Relaxed structures: MgSc on amorphous HfSiO4

The learned potential PET-MAD made the oxide and the electrode by melting and quenching. DFT then relaxed the atoms toward forces of 0.1 eV/Å.

A periodic stack of oxide and electrode (Hf19Mg25O76Sc25Si19), relaxed in r2SCAN:
164
Lattice="10.5 0 0 0 10.5 0 0 0 26.9559" pbc="T T T"
O 6.571 1.933 0.367
O 7.297 6.924 0.435
O 0.749 0.427 0.494
Si 9.816 1.21 0.515
O 2.31 8.803 0.589
O 5.375 8.986 0.747
O 4.132 6.295 1.101
Hf 9.471 7.731 1.069
Hf 5.37 0.551 1.192
O 5.941 4.428 1.342
Si 6.513 8.029 1.378
O 10.443 6.067 1.51
O 7.857 8.915 1.648
O 3.378 0.633 1.723
O 3.208 3.83 1.847
Si 4.443 4.922 1.853
O 9.173 1.366 2.003
O 8.685 4.139 2.072
Hf 1.689 9.806 2.129
Hf 7.113 2.929 2.21
O 10.227 9.152 2.345
O 6.783 0.497 2.633
O 5.145 2.192 2.6
Si 9.591 5.31 2.662
O 6.137 7.427 2.839
Hf 3.298 2.217 2.985
O 8.621 6.635 3.012
Hf 8.544 10.242 3.146
O 2.346 8.379 3.357
O 4.609 5.179 3.457
O 1.757 0.726 3.743
Si 7.363 7.214 3.89
O 10.397 4.946 4.014
O 6.981 3.524 4.151
O 7.817 8.647 4.471
Si 3.998 5.429 4.905
Si 2.596 8.046 4.904
O 8.981 0.466 4.973
O 7.011 6.118 5.01
O 3.549 1.751 5.099
O 2.608 4.637 5.144
O 3.861 7.023 5.183
Si 2.422 0.558 5.251
Si 6.689 4.557 5.32
O 1.319 7.237 5.559
O 2.939 9.531 5.551
Hf 0.813 5.328 5.698
O 5.098 4.566 5.827
Mg 8.003 9.466 6.293
O 1.359 0.888 6.422
Hf 9.896 1.323 6.485
O 10.101 3.432 6.495
O 7.535 4.161 6.655
Mg 4.259 2.793 6.771
O 9.689 5.867 6.993
Si 9.02 4.399 7.279
Sc 10.176 7.536 8.267
Mg 1.526 0.001 8.443
Sc 5.298 10.217 8.429
Mg 6.944 7.668 8.666
Sc 7.075 2.417 8.848
O 8.825 3.98 8.825
Mg 3.337 7.543 8.859
Sc 8.745 10.327 9.073
Mg 2.092 4.753 9.526
Mg 5.09 5.089 9.478
Sc 10.25 2.557 9.601
Sc 4.045 2.09 9.809
Mg 8.015 5.088 10.339
Sc 3.205 9.882 10.947
Mg 1.11 7.423 11.024
Sc 6.389 0.339 11.206
Mg 8.616 7.984 11.184
Mg 5.452 7.745 11.29
Mg 0.106 10.19 11.626
Sc 1.826 2.371 11.932
Mg 0.047 4.726 11.945
Sc 5.601 3.476 12.084
Sc 8.788 2.128 12.218
Sc 3.228 5.691 12.549
Sc 7.422 5.87 13.211
Sc 4.046 1.031 13.572
Mg 2.298 8.766 13.594
Sc 10.385 6.915 13.924
Sc 8.347 9.478 13.995
Sc 0.798 0.888 14.432
Sc 5.376 8.113 14.474
Mg 6.886 1.765 14.559
Sc 2.209 3.55 14.802
Sc 9.355 3.909 14.778
Sc 5.191 4.668 15.066
Mg 2.537 6.5 15.742
Sc 8.029 6.77 16.067
Mg 0.135 9.023 16.303
Mg 3.35 9.472 16.437
Mg 4.696 1.694 16.506
Mg 9.162 1.355 16.637
Sc 6.765 9.591 16.894
Mg 7.186 3.685 17.176
Mg 1.736 1.483 17.434
Mg 0.244 4.116 17.433
Sc 5.224 6.752 17.411
Mg 3.518 4.078 17.726
O 7.174 7.663 17.921
Mg 5.053 1.996 19.47
Si 7.015 7.564 19.553
O 5.636 6.668 19.658
O 6.862 9.093 20.039
Sc 2.101 3.115 20.275
O 8.232 6.848 20.343
Hf 4.575 5.166 20.596
O 4.738 0.376 20.71
O 5.837 3.572 20.75
O 2.494 5.224 20.725
O 10.314 8.522 20.865
O 10.485 5.96 21.327
Si 9.489 7.217 21.3
O 7.088 1.414 21.565
O 2.323 9.813 21.746
Hf 6.467 9.968 21.733
Si 3.519 0.375 21.77
O 2.851 1.865 21.839
Si 1.336 5.295 21.878
Si 6.627 2.953 22.02
O 1.009 3.701 21.986
O 0.215 1.117 22.136
O 8.12 3.446 22.375
Hf 0.424 9.589 22.406
O 4.561 5.367 22.518
Hf 8.881 1.59 22.765
O 6.508 8.314 22.821
O 9.061 7.54 22.863
O 4.478 0.07 23.153
O 1.86 5.872 23.281
O 5.752 2.759 23.362
Hf 1.485 2.324 23.463
Si 7.69 7.766 23.764
O 1.048 8.406 23.919
O 10.074 2.747 24.245
O 2.78 3.411 24.332
Hf 3.834 5.057 24.335
O 10.095 10.405 24.403
O 2.297 0.669 24.543
O 7.739 1.067 24.485
O 7.504 6.353 24.497
Si 3.847 0.105 24.676
Hf 0.883 6.651 24.985
O 7.915 8.886 24.95
Si 8.638 10.312 25.104
Hf 6.244 2.389 25.287
O 3.511 9.164 25.289
O 5.015 6.614 25.371
Si 9.515 3.639 25.535
O 10.157 5.096 25.546
O 7.853 3.782 25.597
O 5.228 4.093 25.566
O 4.834 0.897 25.707
O 2.558 5.873 25.746
Hf 1.35 9.439 25.728
Hf 6.593 5.57 26.022
O 10.305 8.051 26.286
Hf 3.524 7.471 26.546
O 8.809 0.184 26.666
O 9.914 2.667 26.788

A periodic stack of oxide and electrode (Hf19Mg25O76Sc25Si19), relaxed in r2SCAN:
164
Lattice="10.5 0 0 0 10.5 0 0 0 26.4271" pbc="T T T"
O 2.626 10.071 0.145
O 1.805 7.158 0.26
O 5.347 0.286 0.404
O 1.501 3.719 0.439
O 9.401 0.938 0.556
O 3.844 4.866 0.568
O 7.778 8.556 0.776
O 3.76 2.185 0.872
Hf 5.928 8.943 1.025
Si 2.955 3.635 1.107
Hf 1.268 9.007 1.073
Hf 8.76 6.936 1.154
O 9.868 5.19 1.621
O 7.101 5.962 1.75
O 6.311 3.377 1.758
Si 9.936 1.136 2.093
Hf 5.476 1.672 2.065
O 0.77 0.202 2.281
O 10.211 7.955 2.262
O 10.23 2.651 2.475
O 6.585 10.403 2.539
O 2.968 3.65 2.715
Si 6.686 4.691 2.669
O 5.048 8.19 2.684
O 2.455 8.865 2.841
O 8.923 0.579 3.211
Hf 9.876 4.315 3.489
O 7.938 4.242 3.568
Si 3.795 8.343 3.608
Si 7.718 10.11 3.685
O 5.488 5.025 3.751
O 8.255 8.559 3.793
Si 9.816 8.034 3.877
O 5.248 1.795 3.974
Si 2.46 3.331 4.206
Hf 1.715 10.339 4.221
O 1.995 1.787 4.354
O 9.995 6.513 4.435
O 1.276 4.407 4.474
O 3.396 7.107 4.556
O 0.212 9.129 4.635
O 3.822 9.686 4.629
O 7.173 0.058 5.12
O 3.665 3.684 5.23
Si 5.053 4.524 5.23
O 9.569 4.041 5.576
Hf 6.019 1.459 5.806
O 6.176 3.58 5.937
Hf 0.334 5.504 6.165
Si 3.572 6.857 6.165
O 4.769 5.766 6.273
Si 3.695 9.775 6.323
O 2.111 10.147 6.319
O 4.69 0.408 6.822
Sc 8.074 3.756 6.831
O 2.152 6.418 6.789
O 4.035 8.276 6.837
Mg 0.978 10.459 7.976
Mg 9.051 6.214 8.376
Mg 8.563 1.117 8.784
Mg 0.155 3.728 8.864
Sc 1.501 6.706 8.934
Mg 4.817 4.567 9.091
Mg 2.66 2.373 9.271
Mg 9.579 8.727 9.815
Sc 7.861 3.695 10.246
Mg 6.917 6.52 10.15
Mg 3.304 9.919 10.171
Mg 5.5 1.663 10.551
Sc 0.552 0.543 10.912
Mg 4.257 7.19 10.89
Mg 6.749 9.368 11.01
Sc 2.397 4.844 11.156
Sc 9.556 6.256 11.624
Mg 10.495 3.253 11.719
Sc 5.4 4.398 12.023
Sc 1.616 8.021 11.957
Sc 8.16 1.277 12.242
Mg 2.968 1.899 12.223
Sc 4.453 9.591 13.027
Mg 6.631 7.123 13.191
Mg 9.612 9.134 13.18
Sc 8.15 4.219 13.609
Mg 3.531 6.197 13.694
Sc 5.7 2.001 13.758
Mg 0.755 5.152 13.913
Sc 10.375 1.95 14.364
Sc 2.076 10.484 14.614
Mg 7.093 9.838 14.701
Sc 3.053 3.142 14.952
Mg 1.311 7.689 15.175
Sc 5.795 4.886 15.449
Sc 8.811 6.864 15.366
Sc 4.637 7.926 15.804
Sc 7.639 2.245 16.148
Mg 9.823 9.922 16.126
Sc 4.599 0.527 16.266
Mg 10.186 4.309 16.413
Sc 2.594 5.495 16.831
Sc 1.464 1.75 17.163
Mg 7.272 8.484 17.517
Mg 2.574 8.903 17.718
Sc 4.839 3.316 17.89
Sc 7.657 5.268 18.007
Sc 10.475 7.203 18.006
Mg 4.987 6.566 18.567
O 0.992 8.84 19.205
O 0.71 1.144 19.376
O 8.298 4.833 20.019
O 10.458 6.428 20.047
O 5.102 2.952 20.062
O 0.185 3.69 20.094
Si 0.603 10.174 20.101
O 2.523 2.563 20.52
Si 9.815 5 20.542
Si 0.924 2.347 20.55
O 9.648 9.752 20.704
Hf 6.365 4.421 20.766
Si 4.016 2.293 21.079
Hf 1.223 7.732 21.118
O 4.232 0.712 21.306
O 1.663 9.902 21.324
O 3.188 8.039 21.436
O 5.123 5.707 21.498
O 0.293 1.586 21.84
O 1.903 5.96 22.087
O 9.964 5.051 22.175
O 4.222 3.101 22.474
O 7.269 4.055 22.543
Hf 3.614 9.815 22.476
Hf 9.061 9.585 22.57
O 7.421 0.212 22.742
Hf 3.879 6.589 22.662
O 7.868 8.011 22.754
O 1.51 3.48 22.888
Si 0.91 4.939 22.907
O 0.168 8.134 22.879
O 5.116 8.296 23.008
Hf 1.081 1.699 23.689
Si 6.574 7.94 23.722
O 2.451 0.189 23.843
Si 4.022 3.496 24.036
O 9.866 0.3 24.14
O 5.067 0.436 24.064
O 3.693 5.102 24.149
Si 6.685 0.226 24.175
O 2.686 7.517 24.239
O 6.382 6.441 24.315
Hf 6.973 4.498 24.377
O 0.764 5.382 24.464
O 2.926 2.505 24.735
O 5.434 3.315 24.799
Hf 0.662 7.532 24.813
O 6.809 9.184 24.79
O 7.605 1.221 25.123
O 10.278 2.471 25.105
Si 9.22 1.21 25.391
O 8.396 4.099 25.618
Hf 3.757 0.817 25.677
O 9.6 6.518 25.826
Hf 3.497 6.473 25.904
O 0.104 9.014 25.927
Hf 10.269 4.496 26.161
O 4.816 7.766 26.322

A periodic stack of oxide and electrode (Hf19Mg25O76Sc25Si19), relaxed in r2SCAN:
164
Lattice="10.5 0 0 0 10.5 0 0 0 26.2913" pbc="T T T"
O 5.16 9.569 0.146
O 5.348 2.329 0.15
Hf 7.381 2.059 0.277
O 2.672 5.49 0.304
Hf 0.551 2.16 0.444
Hf 9.672 6.74 0.644
O 0.725 8.05 0.9
Si 1.675 9.323 0.877
O 7.553 10.24 0.957
O 9.246 2.056 1.147
O 4.797 7.251 1.366
O 8.142 7.604 1.482
Si 4.621 8.862 1.514
O 0.804 0.093 1.61
O 3.046 9.135 1.759
Hf 3.584 5.881 1.91
O 1.779 2.774 1.988
O 7.042 3.164 2.09
O 10.217 5.46 2.077
O 4.285 3.893 2.3
Hf 7.687 9.024 2.715
Si 3.105 2.698 2.836
O 5.574 9.325 2.752
O 3.979 1.367 2.932
Si 5.836 3.815 2.941
Si 0.192 0.008 3.202
O 6.018 5.388 3.364
O 2.482 6.551 3.368
O 9.573 9.346 3.35
Si 10.024 5.294 3.642
O 7.238 0.512 3.654
O 10.028 1.393 3.659
Hf 8.251 2.205 3.774
O 8.472 4.888 3.983
O 1.485 10.211 4.102
Hf 5.214 0.533 4.239
O 5.92 2.87 4.239
O 2.866 3.296 4.328
O 0.342 4.057 4.299
O 7.584 7.405 4.363
Si 7.186 5.831 4.487
O 0.049 6.654 4.455
Si 1.694 6.739 4.767
O 3.961 9.641 4.833
Si 1.677 3.933 5.224
Si 2.435 9.651 5.285
O 1.929 8.111 5.555
O 8.008 2.286 5.696
O 2.068 5.449 5.678
Sc 9.119 8.018 5.83
O 6.74 5.178 5.913
O 4.936 1.391 6.076
Hf 6.091 3.125 6.43
O 1.51 2.946 6.483
O 2.244 0.057 6.623
Mg 8.473 0.786 7.068
O 4.306 3.663 7.216
Hf 3.22 1.892 7.26
Sc 7.642 5.804 7.805
Sc 0.146 3.059 8.03
Sc 1.102 10.008 8.331
Mg 0.092 6.488 8.454
Sc 8.545 8.792 8.851
Sc 4.306 4.542 9.055
Mg 7.142 2.693 9.265
Mg 4.206 0.118 9.798
Mg 5.595 7.791 9.793
Mg 2.122 2.192 10.096
Mg 2.557 7.573 10.161
Sc 9.647 0.961 10.26
Mg 9.623 4.238 10.495
Sc 7.053 5.477 10.947
Mg 1.713 4.989 11.282
Mg 6.858 10.249 11.34
Sc 9.812 7.599 11.482
Mg 4.944 2.771 11.564
Sc 1.548 9.986 11.612
Mg 4.347 6.09 12.126
Mg 7.915 2.542 12.275
Sc 4.256 9.114 12.936
Sc 0.511 2.366 12.951
Mg 9.198 10.319 13.246
Sc 7.033 7.649 13.287
Sc 9.259 5.192 13.446
Sc 1.69 7.226 13.613
Mg 3.486 1.557 13.731
Sc 6.208 4.304 13.964
Sc 2.788 4.422 14.261
Sc 6.4 0.796 14.485
Sc 1.448 10.092 14.631
Mg 9.563 7.857 15.072
Sc 4.59 6.866 15.217
Sc 8.787 2.805 15.39
Mg 0.317 5.167 15.94
Sc 1.459 2.229 16.194
Mg 6.824 8.867 16.236
Mg 9.448 0.105 16.428
Sc 4.681 3.181 16.38
Sc 7.468 5.504 16.408
Mg 4.069 10.491 16.373
Mg 1.775 8.017 16.842
Sc 6.829 1.571 17.552
Mg 2.972 5.224 17.58
O 1.965 6.764 18.413
Mg 9.393 3.95 18.701
Mg 3.368 2.201 18.937
Mg 5.865 4.442 18.891
O 0.512 4.972 19.718
Si 0.99 6.56 19.664
O 10.429 7.802 19.652
O 5.765 9.602 20.115
O 3.055 0.061 20.19
O 8.416 9.427 20.172
O 0.427 10.327 20.463
O 1.774 2.292 20.561
O 8.843 3.422 20.582
Si 9.941 9.027 20.617
O 6.237 4.671 20.846
Si 4.253 9.567 20.777
Si 1.704 0.707 20.939
O 3.856 8.026 20.885
Si 7.061 8.893 20.872
O 1.602 6.536 21.214
O 7.083 7.296 21.176
Hf 8.005 5.328 21.384
Hf 1.387 4.304 21.528
O 3.378 4.74 21.572
O 7.611 1.256 21.907
Si 8.55 2.539 21.917
O 5.17 2.211 22.13
O 9.87 8.474 22.129
O 4.376 10.207 22.264
Hf 5.053 4.098 22.383
O 9.987 2.004 22.482
O 10.194 5.174 22.465
Hf 3.429 6.898 22.465
O 6.84 9.335 22.463
O 1.718 0.593 22.635
O 7.865 3.74 22.834
Hf 6.036 0.718 23.012
O 5.224 6.031 23.089
Hf 0.343 7.052 23.118
O 2.006 8.305 23.147
O 1.593 3.13 23.295
Si 0.753 1.733 23.435
O 8.057 6.23 23.354
Hf 6.552 7.533 23.466
O 2.065 5.738 23.564
O 4.472 8.215 23.865
Hf 3.158 9.715 24.002
O 4.298 0.964 24.424
O 4.221 3.694 24.389
Hf 9.091 4.755 24.571
O 0.389 1.267 24.91
O 6.913 0.577 24.965
Hf 2.226 4.379 25.014
O 10.276 6.676 24.951
O 7.151 8.429 25.135
Si 4.196 2.314 25.338
O 7.899 3.429 25.406
O 0.314 3.939 25.629
O 2.179 9.779 25.713
O 2.664 2.499 25.877
Si 6.723 9.741 25.936

A periodic stack of oxide and electrode (Hf19Mg25O76Sc25Si19), relaxed in r2SCAN:
164
Lattice="10.5 0 0 0 10.5 0 0 0 26.2336" pbc="T T T"
O 3.417 3.88 0.082
Si 0.117 2.242 0.287
O 9.006 2.301 0.252
O 0.629 0.704 0.431
Hf 4.508 2.222 0.481
O 9.307 6.825 0.474
O 3.674 0.221 0.838
O 6.391 2.461 0.943
O 1.651 5.578 0.996
Si 7.888 2.954 1.212
Hf 0.538 7.225 1.156
O 6.807 7.511 1.192
O 8.065 4.524 1.257
O 9.772 9.146 1.294
O 0.625 2.987 1.679
Si 0.377 10.249 1.703
O 1.713 9.227 1.843
O 3.868 5.781 2.041
O 3.607 2.448 2.223
Hf 2.546 4.045 2.153
Hf 8.191 6.259 2.153
Si 3.234 9.886 2.186
O 4.355 8.774 2.363
O 8.342 2.3 2.722
O 10.159 6.428 2.915
O 0.117 0.592 3.026
O 6.723 0.069 3.055
O 3.003 0.16 3.59
O 7.889 7.937 3.603
Hf 5.883 8.73 3.619
Si 7.326 1.391 3.704
Hf 10.374 2.485 3.716
O 7.381 5.276 3.731
Si 3.831 6.082 3.671
O 1.312 3.965 3.841
O 2.295 6.621 4.008
O 3.723 4.484 4.148
O 5.048 6.953 4.21
O 6.38 2.425 4.459
Hf 0.603 5.834 4.718
O 8.498 0.973 4.844
O 9.518 4.149 4.785
Si 8.723 8.09 4.997
O 10.198 8.731 5.032
Si 3.681 0.134 5.094
Si 8.151 5.011 5.076
O 4.988 9.711 5.064
O 0.994 1.842 5.315
Hf 2.657 3.357 5.522
O 8.931 6.494 5.528
O 3.975 1.671 5.559
O 7.696 9.094 5.817
Hf 0.573 10.36 5.984
O 2.565 9.999 6.123
Si 7.99 0.17 6.221
O 1.578 4.87 6.242
O 7.276 4.441 6.326
Hf 5.816 2.804 6.351
O 6.71 0.922 6.828
O 4.153 3.828 6.876
O 9.342 0.223 7.108
Mg 2.07 6.163 7.657
Sc 7.574 5.275 8.307
Mg 5.011 7.516 8.314
Sc 2.433 9.398 8.293
Mg 5.63 0.52 8.57
Sc 4.393 3.945 8.959
Sc 9.995 10.418 9.107
Sc 10.407 7.308 9.615
Mg 7.498 2.709 9.799
Mg 0.612 4.201 9.751
Mg 7.42 8.246 9.829
Mg 2.459 1.596 10.029
Sc 2.971 6.922 10.409
Mg 5.73 5.783 10.83
Sc 4.461 9.704 10.95
Mg 7.374 0.3 11.519
Sc 8.629 4.959 11.528
Sc 1.479 9.472 11.533
Sc 10.143 1.815 11.706
Mg 5.218 2.381 11.75
Sc 2.809 4.242 12.079
Sc 9.296 8.693 12.322
Mg 0.702 6.369 12.603
Mg 6.382 7.952 12.698
Mg 2.663 1.324 13.14
Sc 3.385 7.621 13.412
Mg 5.561 5.15 13.634
Sc 7.734 2.425 13.819
Sc 0.12 3.725 14.005
Mg 5.242 10.39 14.044
Sc 8.408 6.394 14.335
Sc 0.106 0.39 14.407
Mg 4.806 2.674 14.929
Sc 8.014 9.689 15.131
Sc 2.742 5.086 15.37
Mg 0.5 7.949 15.355
Sc 5.532 7.555 15.667
Mg 2.979 9.59 15.938
Mg 2.118 1.989 16.138
Sc 7.019 4.428 16.33
Mg 9.315 2.27 16.57
Mg 10.233 5.337 16.554
Sc 6.494 1.269 17.183
Mg 8.158 7.438 17.422
Mg 4.223 3.665 17.792
Sc 0.423 10.419 17.796
Sc 2.219 6.707 18.01
Sc 1.022 3.465 18.428
Mg 5.551 6.272 18.417
Si 10.232 6.16 19.031
Mg 8.154 4.155 19.178
O 9.261 7.572 19.253
O 6.356 1.19 19.642
O 4.372 2.991 19.669
O 1.193 6.522 19.808
O 7.996 9.689 19.845
O 0.149 9.865 19.86
Si 9.36 8.902 20.18
O 9.657 5.139 20.265
Si 5.74 2.54 20.404
O 1.529 3.359 20.361
Si 6.809 10.434 20.643
O 6.964 3.582 20.744
O 5.511 9.473 20.822
O 2.426 0.517 21.183
Hf 3.051 2.355 21.308
Hf 0.796 4.977 21.528
O 2.838 5.178 21.697
O 9.671 8.58 21.741
O 5.109 2.205 21.88
O 4.382 7.385 22.002
Hf 0.939 10.025 21.956
O 7.322 0.465 22.063
O 7.005 7.907 22.235
Si 5.524 8.529 22.157
Si 3.884 5.961 22.606
O 0.028 3.61 22.725
Hf 6.838 4.122 22.75
O 5.145 5.074 23.02
O 8.238 5.401 23.01
O 0.341 0.97 23.115
O 2.398 2.643 23.134
O 0.459 6.427 23.101
O 1.813 8.68 23.123
Hf 8.654 7.305 23.155
O 5.224 9.507 23.448
Si 0.834 2.479 23.544
Hf 6.667 0.826 23.936
Si 1.545 7.317 23.941
O 7.117 2.722 24.02
O 2.993 6.344 23.988
O 9.575 8.389 24.525
O 7.163 7.455 24.908
O 4.848 1.192 24.961
O 8.007 0.043 25.093
O 0.719 2.783 25.145
Hf 4.37 9.748 25.288
O 1.552 7.464 25.569
O 4.531 7.799 25.915
O 5.455 5.566 25.963
Si 6.034 7.061 26.023
Hf 8.371 8.841 25.953
Hf 3.434 5.911 26.127

A periodic stack of oxide and electrode (Hf19Mg25O76Sc25Si19), relaxed in r2SCAN:
164
Lattice="10.5 0 0 0 10.5 0 0 0 27.4551" pbc="T T T"
Hf 8.401 6.184 0.214
O 10.282 2.76 0.276
O 1.759 9.637 0.258
O 4.447 8.201 0.409
O 9.598 10.347 1.009
Si 5.73 3.82 1.128
O 6.823 5.015 1.141
O 4.217 4.494 1.224
Hf 0.821 6.509 1.675
O 2.944 6.497 1.746
Hf 10.084 1.657 1.826
O 9.447 5.383 1.835
O 7.871 7.497 1.828
Si 1.775 9.686 1.886
Si 4.678 8.68 1.996
Hf 7.886 9.545 2.046
O 5.92 9.691 2.165
O 1.649 4.391 2.289
Si 3.124 4.991 2.34
O 1.327 0.679 2.449
O 5.928 2.927 2.449
O 0.726 8.529 2.396
O 3.274 9.373 2.432
O 8.128 1.431 2.482
O 5.049 7.358 2.869
Hf 7.601 5.928 3.248
Si 7.244 2.527 3.345
O 0.016 2.597 3.543
O 8.049 3.93 3.596
Hf 10.497 4.787 3.64
O 8.858 9.223 3.711
O 3.732 4.94 3.868
O 1.125 6.536 3.861
O 9.185 6.401 4.313
Hf 10.392 8.168 4.395
Hf 1.489 1.525 4.532
O 3.412 1.45 4.679
O 6.665 1.827 4.674
Hf 4.625 6.798 4.715
O 1.252 9.934 4.708
O 6.406 6.123 4.803
O 1.694 3.702 5.134
O 4.252 8.595 5.326
Si 3.112 4.405 5.402
Hf 5.056 1.643 5.761
O 4.317 3.536 6.038
O 3.246 5.863 6.135
O 0 8.683 6.39
Si 1.088 9.877 6.357
O 0.878 1.016 6.561
Si 4.043 9.136 6.828
O 4.954 10.479 6.935
O 2.465 9.464 7.106
O 4.446 7.968 7.869
Mg 5.004 3.693 8.026
Mg 7.904 2.615 8.118
Sc 3.253 6.337 8.306
Sc 0.767 2.146 8.512
Mg 5.724 0.642 8.745
Mg 7.587 5.663 8.888
Mg 5.4 8.111 9.661
Sc 0.148 6.935 9.906
Mg 2.213 9.873 10.046
Sc 8.848 0.282 10.176
Sc 3.671 2.191 10.485
Mg 5.15 5.261 10.606
Sc 9.423 3.88 10.698
Sc 1.877 4.451 10.752
Mg 6.758 2.483 11.044
Mg 7.968 7.673 11.325
Sc 0.737 1.584 11.622
Sc 2.808 7.106 11.685
Sc 5.02 10.236 11.771
Mg 0.144 8.963 12.325
Sc 7.371 5.035 12.866
Sc 0.046 5.946 12.99
Mg 4.004 4.329 13.064
Mg 7.884 10.225 13.217
Sc 5.499 7.529 13.323
Sc 3.025 1.269 13.578
Mg 5.899 2.282 13.723
Sc 9 2.586 13.727
Mg 2.78 8.876 14.074
Sc 1.403 3.651 14.586
Mg 8.237 7.567 14.697
Mg 0.191 0.146 14.791
Sc 5.381 10.263 15.091
Sc 3.369 6.149 15.308
Mg 6.301 5.128 15.649
Mg 9.317 4.859 15.808
Sc 0.611 7.589 15.898
Sc 3.958 2.956 16.212
Mg 7.263 2.374 16.45
Mg 8.255 10.031 16.499
Sc 2.637 0.221 16.599
Mg 5.863 7.885 16.736
Sc 0.076 2.096 17.175
Sc 1.596 4.989 17.622
Mg 2.999 7.999 17.822
Mg 5.281 0.426 18.049
Mg 8.787 7.007 17.999
Sc 0.347 9.652 18.221
Mg 4.732 5.276 18.334
Sc 2.626 2.192 19.208
O 5.421 5.679 20.25
O 10.102 9.389 20.182
O 8.235 7.317 20.337
O 2.058 1.176 21.004
Si 9.451 8.156 21.047
Hf 0.136 0.64 21.163
O 3.798 2.894 21.236
Hf 3.914 4.876 21.335
O 7.964 4.357 21.39
Hf 7.016 6.028 21.44
O 9.522 2.18 21.488
O 0.114 7.146 21.459
O 2.314 5.858 21.721
O 0.047 4.553 22.002
Si 3.203 1.625 22.081
Si 9.23 3.636 22.102
O 4.316 0.515 22.343
Si 0.812 5.956 22.29
O 8.937 8.999 22.358
O 5.341 5.641 22.8
O 6.387 8.995 22.897
O 0.651 10.468 22.958
O 7.816 6.797 23.135
Si 7.797 8.385 23.339
O 7.108 1.43 23.453
O 2.496 2.038 23.467
Hf 5.632 0.148 23.727
O 8.822 3.45 23.693
O 3.596 4.248 23.783
O 0.799 6.269 23.864
Si 7.447 2.733 24.349
Si 5.052 4.908 24.255
O 6.252 3.834 24.384
Si 0.912 10.245 24.516
Si 2.585 3.201 24.584
O 1.087 3.64 24.882
O 8.023 8.893 24.924
O 2.474 10.289 24.935
O 0.327 8.783 25.083
O 5.117 1.377 25.174
O 10.437 0.664 25.513
O 5.429 9.245 25.516
O 4.716 5.64 25.645
Hf 0.736 6.81 25.725
O 8.073 2.468 25.806
Hf 9.911 3.29 25.896
O 2.676 7.654 25.918
O 3.272 2.911 26.023
Si 6.814 8.63 26.114
O 9.542 5.242 26.224
Si 4.523 1.982 26.526
O 6.951 7.105 26.543
Hf 3.425 9.593 26.506
Hf 9.597 9.61 26.603
Hf 3.583 6.387 27.137
O 1.667 5.698 27.153
O 9.954 7.637 27.239
O 7.589 9.551 27.233
O 5.628 2.922 27.263
O 4.02 0.759 27.432
